Relaxed structures from a DFT study of interstitial H in amorphous InGaZnO4 (cooled at 3 K/ps)

They can include metastable forms and reference structures, such as a clean host or a free molecule. Learned potentials proposed many of the starting structures, and made any amorphous part.

A periodic cell (Ga24HIn24O96Zn24, charge +1), relaxed in HSE06:
169
Lattice="12.854 0 0 0 12.854 0 0 0 12.854" pbc="T T T"
In 6.153 11.921 0.356
O 10.359 0.244 0.453
O 12.639 2.378 0.486
O 5.179 2.774 0.661
In 11.8 11.594 0.684
O 1.79 12.693 0.744
Ga 11.977 4.049 0.858
Zn 1.563 5.976 0.949
O 7.895 10.904 1.045
O 7.27 6.966 1.099
Ga 1.848 8.817 1.143
O 10.509 10.081 1.074
In 3.656 0.875 1.242
O 10.192 7.242 1.167
O 0.341 9.923 1.224
In 5.451 6.03 1.285
Ga 11.579 8.59 1.306
O 2.505 2.629 1.443
Zn 9.735 1.752 1.492
O 7.914 2.662 1.466
Zn 8.657 4.523 1.659
O 3.387 5.234 1.735
In 7.133 8.944 1.659
O 10.475 3.619 1.855
O 0.16 5.102 1.899
O 2.91 10.133 1.882
O 5.534 0.32 1.99
In 0.793 1.561 2.091
O 4.719 7.825 2.111
O 1.7 7.405 2.335
O 12.511 12.538 2.447
O 5.816 10.358 2.497
In 6.032 2.628 2.61
Zn 9.037 10.851 2.679
In 1.408 11.337 2.659
O 6.03 4.78 2.822
Ga 4.31 9.467 2.842
O 2.347 0.316 3.103
Zn 3.385 6.76 3.112
O 8.643 8.912 3.131
Zn 2.945 3.881 3.157
O 11.827 8.225 3.151
O 10.231 1.133 3.324
In 9.968 7.016 3.284
O 8.608 5.467 3.364
Zn 6.121 12.044 3.521
O 4.2 2.477 3.645
In 0.315 6.278 3.689
O 12.848 2.495 3.776
In 11.077 3.587 3.887
O 7.977 12.087 3.941
Ga 11.378 12.673 3.906
Ga 6.939 5.715 4.127
O 10.532 10.987 4.087
O 11.322 5.593 4.207
Ga 3.531 0.944 4.351
O 6.873 2.103 4.41
O 0.537 10.394 4.403
In 8.668 1.301 4.65
O 1.758 4.641 4.587
O 3.686 9.349 4.559
Ga 11.555 9.434 4.572
O 6.675 7.488 4.659
O 4.534 12.289 4.668
O 3.95 6.285 4.821
Zn 8.249 8.533 5.013
Zn 1.848 9.096 5.183
Zn 1.105 2.829 5.349
O 1.195 7.326 5.261
O 10.182 7.966 5.261
O 12.19 0.161 5.507
O 9.971 2.92 5.482
Zn 8.903 11.39 5.502
O 2.491 1.485 5.746
In 4.888 7.958 5.74
O 6.706 4.931 5.767
Ga 2.424 6.021 5.889
Zn 6.353 3.038 5.968
Ga 4.026 11.203 6.046
O 9.293 0.214 6.267
O 11.769 9.835 6.411
In 0.277 11.441 6.391
Zn 11.246 1.563 6.455
O 8.578 9.791 6.54
O 5.281 9.968 6.519
O 2.283 10.657 6.591
Zn 10.538 6.726 6.719
O 0.108 2.611 7.093
Ga 3.536 1.589 7.24
O 4.944 2.699 7.192
O 3.428 7.277 7.18
O 11.323 5.099 7.317
Ga 6.905 5.849 7.317
O 1.506 5.393 7.408
O 4.053 12.626 7.386
In 9.543 3.915 7.498
O 6.26 7.622 7.499
Ga 10.272 9.634 7.493
O 7.668 2.735 7.571
O 8.698 5.877 7.65
Ga 0.045 4.345 7.8
In 6.839 9.798 7.782
Zn 8.502 0.908 7.872
O 10.315 2.053 8.023
O 7.018 11.957 8.181
O 10.266 8.004 8.326
O 10.243 11.135 8.505
O 0.552 12.02 8.457
O 2.537 2.293 8.564
Zn 1.748 7.002 8.553
O 5.843 5.143 8.684
Ga 5.338 12.38 8.72
In 4.687 6.984 8.841
In 2.319 10.814 8.766
In 6.077 2.969 8.931
In 0.729 1.45 9.014
O 1.883 8.847 9.155
Zn 8.754 7.012 9.323
O 4.323 10.981 9.434
Zn 2.686 4.02 9.511
Zn 8.557 11.488 9.528
O 5.224 1.1 9.635
O 0.554 3.909 9.598
O 9.873 3.976 9.727
O 3.105 5.939 9.732
O 7.57 9.699 9.668
O 8.808 0.709 9.815
Ga 10.154 2.107 9.855
Zn 11.305 7.822 10.01
In 11.649 11.55 9.976
O 11.834 1.086 10.069
O 0.199 6.812 10.102
O 7.121 7.003 10.366
O 2.124 0.461 10.476
O 4.787 8.32 10.519
O 12.031 9.555 10.514
Ga 3.798 1.212 10.809
O 6.818 3.515 10.768
Ga 0.364 5.171 10.937
Zn 6.369 5.353 10.892
O 3.58 3.016 10.99
O 9.913 6.758 10.965
In 0.966 8.713 11.031
Ga 6.707 8.737 11.006
Ga 4.16 10.032 11.043
O 2.361 10.552 11.238
O 9.735 11.516 11.196
Ga 9.98 4.87 11.277
Zn 3.394 6.667 11.524
O 9.885 2.155 11.741
Ga 9.149 0.369 11.753
O 12.691 12.108 11.768
Ga 1.715 12.186 11.867
Zn 11.773 1.337 12.041
O 11.722 4.81 12.024
O 1.827 5.17 12.088
O 5.671 10.185 12.072
O 4.313 0.117 12.248
O 4.873 5.563 12.206
O 7.4 0.46 12.29
O 8.106 8.683 12.294
O 2.424 8.093 12.415
In 6.951 2.448 12.453
Zn 9.149 10.273 12.511
O 8.707 5.095 12.61
H 12.042 6.929 12.618
Ga 8.828 6.998 12.746
In 3.477 3.883 12.84
O 12.592 7.689 12.85

A periodic cell (Ga24HIn24O96Zn24, charge -1), relaxed in r2SCAN:
169
Lattice="12.854 0 0 0 12.854 0 0 0 12.854" pbc="T T T"
In 3.404 3.996 0.029
O 0.176 7.919 0.082
In 6.094 11.781 0.416
O 12.561 2.352 0.541
O 5.113 2.791 0.682
Zn 1.189 6.252 0.756
In 11.693 11.631 0.805
O 1.774 12.805 0.768
Ga 11.922 4.055 0.864
O 7.92 10.745 0.858
Ga 1.743 8.9 0.992
O 9.961 12.823 0.951
O 10.295 7.136 1.106
O 10.511 9.99 1.107
In 3.658 0.955 1.244
Ga 11.622 8.514 1.193
In 5.55 5.961 1.285
O 7.467 6.749 1.311
O 0.361 10.164 1.267
O 7.887 2.627 1.459
O 2.472 2.715 1.502
Zn 9.726 1.777 1.562
In 7.128 8.846 1.644
Zn 8.555 4.534 1.707
O 3.526 5.255 1.766
O 2.921 10.152 1.788
O 10.428 3.641 1.872
O 0.152 5.114 1.865
O 5.531 0.355 2.02
In 0.79 1.612 2.149
O 4.946 7.88 2.056
O 1.766 7.467 2.241
O 5.829 10.452 2.412
Zn 9.064 10.901 2.474
O 12.516 12.628 2.507
In 6.032 2.571 2.623
In 1.441 11.387 2.646
Ga 4.328 9.506 2.731
O 6.168 4.707 2.83
Zn 3.43 6.838 2.975
O 2.392 0.348 3.133
O 11.873 8.218 3.095
O 8.678 8.91 3.102
Zn 2.988 3.946 3.167
In 10.008 7.003 3.255
O 10.296 1.274 3.433
O 8.732 5.366 3.496
Zn 6.132 12.081 3.546
In 0.368 6.305 3.649
O 4.208 2.522 3.709
O 0.006 2.574 3.824
O 8.017 12.089 3.827
In 11.029 3.608 3.928
Ga 11.364 12.708 3.941
O 10.543 11 4.038
Ga 7.022 5.684 4.142
O 11.391 5.607 4.233
Ga 3.557 0.973 4.399
O 6.835 2.019 4.441
O 0.549 10.409 4.398
O 3.739 9.376 4.471
Ga 11.574 9.44 4.537
O 1.805 4.66 4.604
O 6.75 7.465 4.633
In 8.668 1.302 4.691
O 3.973 6.337 4.693
O 4.587 12.334 4.752
Zn 8.304 8.538 4.988
Zn 1.905 9.124 5.119
O 1.238 7.367 5.216
O 10.229 7.96 5.25
Zn 1.139 2.871 5.369
Zn 8.91 11.321 5.377
O 12.193 0.19 5.537
O 9.96 2.934 5.566
In 4.94 7.96 5.67
O 2.47 1.46 5.792
O 6.661 4.908 5.766
Ga 2.473 6.061 5.843
Zn 6.345 3.016 5.964
Ga 4.04 11.196 6.087
O 9.242 0.12 6.251
O 11.739 9.877 6.398
In 0.307 11.441 6.375
Zn 11.265 1.576 6.485
O 8.578 9.786 6.525
O 5.298 9.944 6.51
O 2.301 10.585 6.58
Zn 10.524 6.749 6.765
O 0.111 2.662 7.093
O 3.484 7.222 7.104
O 4.958 2.607 7.18
Ga 3.534 1.528 7.289
Ga 6.916 5.812 7.32
O 11.291 5.119 7.407
O 1.479 5.463 7.366
O 7.668 2.694 7.541
O 6.289 7.599 7.461
Ga 10.27 9.685 7.53
O 3.967 12.548 7.495
In 9.547 3.857 7.572
O 8.71 5.841 7.652
Zn 8.466 0.815 7.847
Ga 0.048 4.4 7.811
In 6.859 9.775 7.809
O 10.299 1.951 8.05
O 6.921 11.913 8.221
O 10.22 8.045 8.369
O 0.618 12.115 8.39
Zn 1.757 7 8.541
O 10.144 11.193 8.528
O 2.556 2.331 8.579
O 5.833 5.066 8.651
In 4.707 6.947 8.806
In 2.29 10.795 8.805
In 0.729 1.463 8.937
In 6.093 2.885 8.929
Ga 5.26 12.286 8.861
O 2.119 8.76 9.209
Zn 8.735 7.018 9.306
O 0.559 3.975 9.604
Zn 2.678 4.035 9.551
O 4.267 10.894 9.573
Zn 8.48 11.528 9.627
O 5.134 1.078 9.668
O 3.103 5.928 9.722
O 7.555 9.697 9.742
O 8.62 0.686 9.784
O 9.76 3.768 9.805
Ga 10.036 1.908 9.907
O 11.836 1.056 10
O 12.298 9.714 10.016
In 11.605 11.645 9.965
O 0.084 6.892 10.105
O 7.046 6.974 10.235
Zn 11.128 8.072 10.218
O 4.775 8.246 10.482
O 2.001 0.6 10.569
O 6.785 3.464 10.781
Zn 6.379 5.316 10.848
Ga 3.727 1.247 10.867
Ga 0.297 5.26 10.924
O 9.815 6.616 10.933
In 0.952 8.711 10.977
Ga 6.607 8.69 11.003
O 3.526 3.06 11.056
Ga 3.936 9.831 11.192
O 2.169 10.663 11.169
Ga 9.949 4.784 11.266
O 9.753 11.518 11.262
Zn 3.457 6.739 11.498
H 10.44 8.909 11.562
O 9.993 1.806 11.848
Zn 11.964 1.373 11.931
O 12.553 12.238 11.877
Ga 1.602 12.255 11.911
O 11.701 4.679 11.977
Ga 9.11 0.162 12.119
O 1.799 5.321 12.069
O 5.521 10.077 12.126
O 4.91 5.59 12.186
O 4.285 0.14 12.271
O 7.304 0.365 12.305
O 2.741 8.407 12.27
Zn 9.286 9.922 12.348
O 7.901 8.475 12.364
In 6.86 2.359 12.46
O 8.686 4.967 12.617
Ga 8.857 6.879 12.744

A periodic cell (Ga24HIn24O96Zn24, charge -1), relaxed in HSE06:
169
Lattice="12.854 0 0 0 12.854 0 0 0 12.854" pbc="T T T"
In 3.393 3.996 0.051
O 0.162 7.938 0.093
In 6.11 11.784 0.398
O 12.584 2.351 0.537
O 5.104 2.789 0.699
Zn 1.143 6.265 0.75
In 11.691 11.645 0.807
O 1.794 12.799 0.762
Ga 11.922 4.037 0.862
O 7.909 10.744 0.879
O 9.983 12.852 0.879
Ga 1.73 8.897 1.003
O 10.274 7.162 1.116
O 10.513 10.019 1.134
In 3.665 0.953 1.238
Ga 11.602 8.529 1.191
In 5.538 5.968 1.295
O 7.429 6.787 1.273
O 0.363 10.183 1.257
O 7.871 2.625 1.436
O 2.477 2.698 1.508
Zn 9.703 1.759 1.568
In 7.129 8.853 1.64
Zn 8.566 4.519 1.698
O 3.538 5.236 1.784
O 2.9 10.131 1.824
O 10.434 3.617 1.878
O 0.136 5.108 1.862
O 5.532 0.338 1.997
In 0.796 1.611 2.147
O 4.919 7.862 2.064
O 1.751 7.453 2.241
O 5.818 10.425 2.4
Zn 9.052 10.876 2.504
O 12.516 12.633 2.503
In 6.039 2.58 2.623
In 1.435 11.391 2.635
Ga 4.322 9.487 2.736
O 6.183 4.712 2.82
Zn 3.417 6.826 2.984
O 2.38 0.343 3.13
O 11.862 8.23 3.095
O 8.661 8.9 3.109
Zn 3.009 3.933 3.182
In 10.018 7.01 3.257
O 10.277 1.24 3.431
O 8.726 5.398 3.464
Zn 6.125 12.058 3.522
In 0.371 6.29 3.645
O 4.224 2.495 3.698
O 12.851 2.56 3.821
O 8.005 12.078 3.844
In 11.038 3.608 3.921
Ga 11.371 12.703 3.942
Ga 7.027 5.686 4.139
O 10.546 11.001 4.054
O 11.394 5.601 4.202
Ga 3.554 0.955 4.387
O 6.869 2.054 4.43
O 0.551 10.415 4.395
O 3.748 9.34 4.475
Ga 11.573 9.442 4.535
O 1.801 4.656 4.6
In 8.671 1.292 4.695
O 3.96 6.329 4.71
O 6.74 7.453 4.655
O 4.573 12.311 4.732
Zn 8.301 8.524 4.995
Zn 1.908 9.124 5.102
O 1.238 7.362 5.197
O 10.226 7.949 5.252
Zn 1.14 2.868 5.365
Zn 8.914 11.33 5.392
O 12.183 0.173 5.546
O 9.97 2.934 5.55
In 4.931 7.946 5.68
O 2.496 1.48 5.783
O 6.692 4.909 5.766
Ga 2.461 6.062 5.845
Zn 6.358 3.021 5.969
Ga 4.049 11.201 6.094
O 9.218 0.131 6.261
O 11.743 9.872 6.394
In 0.309 11.431 6.365
Zn 11.276 1.596 6.477
O 8.578 9.785 6.529
O 5.294 9.939 6.513
O 2.308 10.598 6.576
Zn 10.517 6.752 6.79
O 0.121 2.657 7.103
O 3.486 7.213 7.116
O 4.966 2.628 7.188
Ga 3.548 1.547 7.284
Ga 6.915 5.816 7.319
O 11.291 5.103 7.392
O 1.461 5.47 7.359
O 6.28 7.594 7.467
Ga 10.275 9.678 7.526
O 4.005 12.574 7.465
O 7.671 2.703 7.564
In 9.547 3.864 7.572
O 8.705 5.838 7.663
Ga 0.047 4.395 7.817
In 6.854 9.78 7.797
Zn 8.477 0.836 7.866
O 10.302 1.971 8.042
O 6.917 11.905 8.247
O 10.224 8.051 8.378
O 0.647 12.104 8.364
O 10.162 11.181 8.526
O 2.553 2.319 8.58
O 5.836 5.072 8.65
Zn 1.764 6.992 8.553
In 4.709 6.942 8.81
In 2.28 10.774 8.793
In 0.751 1.417 8.92
In 6.091 2.903 8.931
Ga 5.254 12.3 8.856
O 2.101 8.765 9.212
Zn 8.726 7.014 9.318
O 0.559 4.003 9.608
Zn 2.657 4.027 9.579
O 4.244 10.912 9.55
Zn 8.489 11.505 9.61
O 5.122 1.094 9.657
O 3.112 5.928 9.726
O 7.55 9.674 9.714
O 8.673 0.675 9.803
O 9.77 3.784 9.804
Ga 10.072 1.928 9.893
O 11.861 1.036 9.974
O 12.307 9.731 10.038
In 11.59 11.639 9.982
O 0.091 6.907 10.132
Zn 11.134 8.077 10.233
O 7.035 6.963 10.254
O 4.773 8.255 10.473
O 2.003 0.595 10.573
O 6.751 3.451 10.797
Ga 3.721 1.255 10.864
Ga 0.296 5.271 10.934
Zn 6.359 5.31 10.874
O 9.81 6.621 10.934
In 0.955 8.724 10.985
Ga 6.608 8.69 10.992
O 3.499 3.058 11.085
Ga 3.939 9.842 11.169
O 2.18 10.665 11.168
Ga 9.953 4.794 11.27
O 9.747 11.508 11.251
Zn 3.446 6.739 11.506
H 10.497 8.889 11.637
O 10.03 1.829 11.813
Zn 11.974 1.368 11.925
Ga 1.601 12.249 11.909
O 12.554 12.24 11.882
Ga 9.123 0.195 12.047
O 11.701 4.685 11.983
O 1.795 5.324 12.082
O 5.521 10.103 12.096
O 4.893 5.588 12.209
O 4.308 0.175 12.267
O 7.318 0.368 12.291
O 2.72 8.408 12.273
O 7.911 8.498 12.344
Zn 9.293 9.939 12.369
In 6.813 2.333 12.463
O 8.701 4.991 12.625
Ga 8.852 6.899 12.74

A periodic cell (Ga24HIn24O96Zn24, charge -1), relaxed in r2SCAN:
169
Lattice="12.854 0 0 0 12.854 0 0 0 12.854" pbc="T T T"
In 3.413 3.999 0.013
O 0.232 7.862 0.066
O 12.623 2.406 0.488
In 6.09 11.669 0.534
O 5.068 2.756 0.678
O 1.778 12.828 0.746
Zn 1.296 6.207 0.814
In 11.65 11.584 0.77
Ga 11.931 4.079 0.85
O 10.533 9.882 0.946
O 9.862 12.7 0.945
Ga 1.746 8.892 0.984
O 10.295 7.115 1.098
O 7.805 10.53 1.102
In 3.665 0.963 1.233
O 7.317 7.032 1.18
Ga 11.673 8.45 1.151
O 0.358 10.165 1.223
O 7.846 2.62 1.313
In 5.472 6.072 1.284
Zn 9.668 1.722 1.468
O 2.476 2.732 1.503
Zn 8.569 4.487 1.56
O 2.897 10.199 1.749
O 10.409 3.612 1.792
O 3.464 5.288 1.754
O 0.144 5.128 1.879
O 5.536 0.334 2.013
In 0.794 1.633 2.116
O 4.805 7.924 2.12
O 1.774 7.494 2.267
In 7.013 8.785 2.27
O 12.493 12.659 2.434
Zn 9.086 10.923 2.536
In 6.049 2.625 2.585
O 5.732 10.474 2.623
In 1.406 11.412 2.607
O 6.173 4.764 2.733
Ga 4.199 9.545 2.803
O 11.958 8.205 3.009
O 2.386 0.36 3.116
Zn 3.387 6.823 3.054
Zn 2.958 3.947 3.157
O 8.714 5.459 3.252
In 10.086 7.044 3.298
O 8.809 8.91 3.321
O 10.251 1.312 3.383
Zn 6.127 12.158 3.62
O 4.222 2.546 3.691
In 0.34 6.321 3.671
O 12.839 2.569 3.791
In 10.989 3.571 3.877
O 8.014 12.121 3.861
Ga 11.371 12.779 3.892
Ga 7.061 5.752 4.038
O 10.59 11.054 3.965
O 11.364 5.565 4.239
O 6.615 7.587 4.307
Ga 3.534 1.014 4.386
O 6.875 2.074 4.386
O 0.561 10.441 4.378
O 3.656 9.424 4.548
Ga 11.657 9.491 4.517
O 1.785 4.658 4.606
In 8.672 1.297 4.737
O 3.972 6.306 4.747
O 4.575 12.4 4.793
O 1.247 7.35 5.246
O 10.595 8.088 5.219
Zn 8.427 8.257 5.182
Zn 1.836 9.132 5.203
Zn 8.969 11.303 5.349
Zn 1.093 2.873 5.361
O 12.203 0.266 5.489
O 9.964 2.932 5.576
O 6.757 4.933 5.647
In 4.929 7.963 5.664
O 2.432 1.458 5.782
H 8.71 6.713 5.753
Zn 6.354 3.053 5.928
Ga 2.475 6.04 5.877
Ga 4.009 11.194 6.054
O 9.266 0.098 6.281
O 11.775 10.046 6.414
In 0.326 11.556 6.379
Zn 11.239 1.584 6.508
O 8.619 9.774 6.481
O 5.282 9.963 6.49
O 2.269 10.642 6.585
Zn 10.409 6.701 6.66
O 4.975 2.547 7.113
O 0.09 2.67 7.107
Ga 7.005 5.801 7.226
O 3.515 7.239 7.16
Ga 3.524 1.517 7.265
O 6.358 7.591 7.338
O 11.277 5.128 7.416
O 1.528 5.428 7.403
O 7.667 2.647 7.536
Ga 10.306 9.69 7.466
O 3.939 12.531 7.522
In 9.553 3.829 7.633
In 6.879 9.807 7.717
Ga 0.042 4.424 7.811
Zn 8.452 0.781 7.904
O 8.664 5.702 7.937
O 10.271 1.916 8.094
O 6.957 11.957 8.218
O 10.198 8.03 8.255
O 5.809 5.02 8.431
Zn 1.877 7.043 8.526
O 0.578 12.105 8.452
O 2.573 2.326 8.572
O 10.164 11.143 8.559
In 4.86 6.875 8.822
In 2.343 10.878 8.795
In 6.068 2.946 8.886
Ga 5.285 12.316 8.858
In 0.72 1.509 8.966
O 1.909 8.873 9.133
Zn 8.68 7.091 9.357
Zn 2.699 4.063 9.502
O 0.565 3.942 9.604
O 7.511 9.655 9.64
O 4.293 10.939 9.607
Zn 8.497 11.437 9.626
O 5.158 1.11 9.663
O 3.165 5.944 9.712
O 8.695 0.626 9.902
O 9.812 3.754 9.881
Zn 11.305 7.812 9.887
O 11.842 1.055 10.027
Ga 10.079 1.909 9.966
O 0.204 6.837 10.044
In 11.614 11.563 9.992
O 6.916 6.916 10.192
O 4.749 8.282 10.439
O 11.999 9.557 10.447
O 1.998 0.6 10.553
Ga 3.716 1.269 10.833
O 6.759 3.412 10.79
O 9.957 6.728 10.829
Ga 0.343 5.229 10.932
O 3.52 3.08 11.03
In 0.946 8.716 10.992
Ga 6.598 8.693 10.974
Zn 6.607 5.273 11.106
Ga 9.983 4.924 11.228
Ga 3.946 9.85 11.201
O 2.165 10.669 11.16
O 9.723 11.406 11.289
Zn 3.509 6.762 11.469
Zn 12.007 1.358 11.945
O 10.031 1.759 11.933
O 12.551 12.219 11.864
Ga 1.603 12.259 11.901
Ga 9.096 0.138 12.017
O 11.706 4.75 11.981
O 8.171 8.506 11.972
O 1.829 5.317 12.07
O 5.548 10.059 12.123
O 4.309 0.199 12.248
O 4.934 5.588 12.201
O 7.287 0.201 12.327
O 2.766 8.422 12.256
In 6.698 2.157 12.383
O 8.579 5.154 12.487
Zn 9.072 10.059 12.524
Ga 8.814 7.023 12.826

A periodic cell (Ga24HIn24O96Zn24, charge -1), relaxed in HSE06:
169
Lattice="12.854 0 0 0 12.854 0 0 0 12.854" pbc="T T T"
In 3.408 3.996 0.033
O 0.208 7.889 0.069
O 12.623 2.381 0.502
In 6.111 11.678 0.505
O 5.08 2.757 0.69
O 1.791 12.812 0.747
Zn 1.22 6.229 0.783
In 11.662 11.603 0.779
Ga 11.936 4.052 0.856
O 9.893 12.731 0.905
Ga 1.739 8.89 0.99
O 10.537 9.92 0.967
O 10.281 7.16 1.113
O 7.798 10.539 1.107
In 3.672 0.954 1.223
O 7.299 7.05 1.157
Ga 11.662 8.478 1.169
O 0.358 10.173 1.229
O 7.849 2.623 1.328
In 5.483 6.061 1.284
Zn 9.667 1.715 1.496
O 2.483 2.707 1.499
Zn 8.597 4.488 1.579
O 10.427 3.594 1.82
O 3.504 5.253 1.77
O 2.882 10.175 1.783
O 0.137 5.117 1.874
O 5.527 0.296 1.984
In 0.804 1.619 2.119
O 4.797 7.9 2.111
O 1.765 7.47 2.248
In 7.009 8.773 2.267
O 12.5 12.652 2.446
In 6.055 2.646 2.591
O 5.735 10.433 2.624
Zn 9.078 10.884 2.562
In 1.406 11.406 2.61
O 6.195 4.773 2.739
Ga 4.202 9.517 2.804
Zn 3.384 6.801 3.038
O 11.956 8.215 3.017
O 2.379 0.348 3.116
Zn 2.978 3.931 3.166
O 8.711 5.492 3.257
In 10.092 7.051 3.304
O 8.792 8.903 3.322
O 10.253 1.281 3.397
Zn 6.121 12.125 3.592
O 4.236 2.515 3.673
In 0.343 6.314 3.657
O 12.845 2.554 3.79
In 11.015 3.57 3.887
O 8.007 12.112 3.87
Ga 11.381 12.764 3.904
O 10.593 11.047 3.984
Ga 7.066 5.761 4.058
O 11.375 5.563 4.212
O 6.601 7.588 4.313
Ga 3.538 0.993 4.374
O 6.903 2.106 4.38
O 0.561 10.44 4.384
O 3.663 9.385 4.544
Ga 11.656 9.487 4.524
O 1.786 4.653 4.597
In 8.675 1.292 4.727
O 3.954 6.309 4.751
O 4.57 12.377 4.774
O 1.238 7.348 5.222
O 10.588 8.085 5.214
Zn 8.416 8.265 5.187
Zn 1.844 9.13 5.187
Zn 1.104 2.869 5.359
Zn 8.964 11.312 5.363
O 12.2 0.243 5.506
O 9.973 2.932 5.561
O 6.734 4.952 5.667
H 8.697 6.702 5.744
In 4.92 7.954 5.661
O 2.468 1.483 5.773
Zn 6.363 3.062 5.93
Ga 2.458 6.045 5.866
Ga 4.021 11.207 6.07
O 9.249 0.113 6.278
O 11.778 10.033 6.42
In 0.323 11.537 6.382
Zn 11.246 1.597 6.499
O 8.615 9.777 6.495
O 5.276 9.956 6.496
O 2.279 10.655 6.583
Zn 10.417 6.706 6.665
O 4.977 2.589 7.127
O 0.101 2.664 7.112
O 3.503 7.241 7.155
Ga 3.539 1.541 7.264
Ga 6.988 5.805 7.251
O 6.332 7.587 7.344
O 11.277 5.114 7.401
O 1.505 5.439 7.385
O 7.668 2.663 7.546
Ga 10.307 9.684 7.471
O 3.97 12.56 7.493
In 9.557 3.837 7.636
In 6.869 9.816 7.714
Ga 0.041 4.415 7.811
Zn 8.46 0.801 7.902
O 8.656 5.696 7.93
O 10.275 1.938 8.085
O 6.944 11.954 8.223
O 10.211 8.027 8.256
O 0.602 12.096 8.438
O 5.819 5.039 8.501
Zn 1.859 7.033 8.53
O 2.566 2.316 8.574
O 10.178 11.132 8.566
In 4.826 6.9 8.806
In 2.328 10.852 8.785
In 6.078 2.941 8.888
Ga 5.275 12.324 8.85
In 0.733 1.473 8.953
O 1.898 8.869 9.137
Zn 8.693 7.059 9.367
Zn 2.685 4.056 9.524
O 5.137 1.12 9.646
O 0.567 3.963 9.601
O 7.493 9.667 9.628
O 4.268 10.948 9.578
Zn 8.497 11.438 9.615
O 3.163 5.949 9.709
O 8.714 0.628 9.885
O 9.822 3.763 9.883
Zn 11.309 7.817 9.898
O 11.854 1.041 10.005
Ga 10.094 1.917 9.951
In 11.595 11.558 10.013
O 0.209 6.846 10.066
O 6.927 6.931 10.201
O 4.752 8.287 10.435
O 12.013 9.566 10.444
O 1.99 0.614 10.566
Ga 3.708 1.282 10.831
O 6.736 3.407 10.797
O 9.971 6.716 10.828
Ga 0.345 5.233 10.935
Zn 6.486 5.272 11.008
In 0.947 8.727 10.995
Ga 6.611 8.697 10.965
O 3.506 3.086 11.052
Ga 9.996 4.917 11.245
Ga 3.951 9.859 11.178
O 2.174 10.674 11.155
O 9.71 11.413 11.285
Zn 3.489 6.761 11.473
Zn 12.006 1.355 11.934
O 10.045 1.77 11.896
O 12.553 12.216 11.866
Ga 1.607 12.259 11.899
Ga 9.107 0.158 11.998
O 11.721 4.736 11.99
O 8.186 8.514 11.966
O 1.828 5.318 12.079
O 5.548 10.085 12.097
O 4.303 0.218 12.237
O 4.912 5.591 12.212
O 7.3 0.233 12.323
O 2.742 8.426 12.252
In 6.71 2.181 12.405
O 8.645 5.156 12.533
Zn 9.075 10.069 12.54
Ga 8.812 7.024 12.828
